Relaxed crystal structures

Ti2CH (Fd-3m), relaxed in r2SCAN:
{"group": "Fd-3m", "origin": 2, "cell": {"a": 8.581}, "sites": [["Ti", "32e", 0.2451, 0.2451, 0.2451], ["C", "16c", 0, 0, 0], ["H", "16d", 0.5, 0.5, 0.5]]}

V4C3H2 (R-3m), relaxed in r2SCAN:
{"group": "R-3m", "cell": {"a": 2.938, "c": 28.963}, "sites": [["V", "6c", 0, 0, 0.2908], ["V", "6c", 0, 0, 0.1202], ["C", "3a", 0, 0, 0], ["C", "6c", 0, 0, 0.4166], ["H", "6c", 0, 0, 0.1843]]}

V2CH (Pbcn), relaxed in r2SCAN:
{"group": "Pbcn", "cell": {"a": 4.605, "b": 5.754, "c": 4.99}, "sites": [["V", "8d", 0.2472, 0.1193, 0.0784], ["C", "4c", 0, 0.3748, 0.25], ["H", "4c", 0, 0.8791, 0.25]]}

V5C3H2 (R-3m), relaxed in r2SCAN:
{"group": "R-3m", "cell": {"a": 2.905, "c": 34.88}, "sites": [["V", "6c", 0, 0, 0.3015], ["V", "6c", 0, 0, 0.1009], ["V", "3b", 0, 0, 0.5], ["C", "3a", 0, 0, 0], ["C", "6c", 0, 0, 0.2021], ["H", "6c", 0, 0, 0.3987]]}

V4Cr2C3H3 (C2/m), relaxed in r2SCAN:
{"group": "C2/m", "cell": {"a": 4.937, "b": 8.588, "c": 4.618, "beta": 90.16}, "sites": [["Cr", "4i", 0.3322, 0, 0.253], ["V", "8j", 0.832, 0.1686, 0.2471], ["C", "2a", 0, 0, 0], ["C", "4h", 0, 0.3352, 0.5], ["H", "2c", 0, 0, 0.5], ["H", "4g", 0, 0.3227, 0]]}

V4Cr2C3H3 (C2/m), no spin, relaxed in r2SCAN:
{"group": "C2/m", "cell": {"a": 4.906, "b": 8.552, "c": 4.588, "beta": 90.89}, "sites": [["Cr", "4i", 0.3316, 0, 0.2556], ["V", "8j", 0.8321, 0.1677, 0.2479], ["C", "2a", 0, 0, 0], ["C", "4h", 0, 0.3363, 0.5], ["H", "2c", 0, 0, 0.5], ["H", "4g", 0, 0.3301, 0]]}

V5C3H2 (C2/m), relaxed in r2SCAN:
{"group": "I2/m", "cell": {"a": 6.456, "b": 4.108, "c": 6.447, "beta": 90.12}, "sites": [["V", "2b", 0, 0.5, 0], ["V", "4i", 0.9057, 0, 0.6931], ["V", "4i", 0.2837, 0, 0.8981], ["C", "2a", 0, 0, 0], ["C", "4i", 0.8031, 0, 0.3995], ["H", "4i", 0.401, 0, 0.2062]]}

V4CNH2 (P2/c), relaxed in r2SCAN:
{"group": "P2/c", "cell": {"a": 4.622, "b": 5.714, "c": 4.927, "beta": 90.09}, "sites": [["V", "4g", 0.2525, 0.1238, 0.0819], ["V", "4g", 0.7486, 0.6238, 0.417], ["C", "2e", 0, 0.3739, 0.25], ["N", "2f", 0.5, 0.8762, 0.25], ["H", "2e", 0, 0.8731, 0.25], ["H", "2f", 0.5, 0.3754, 0.25]]}
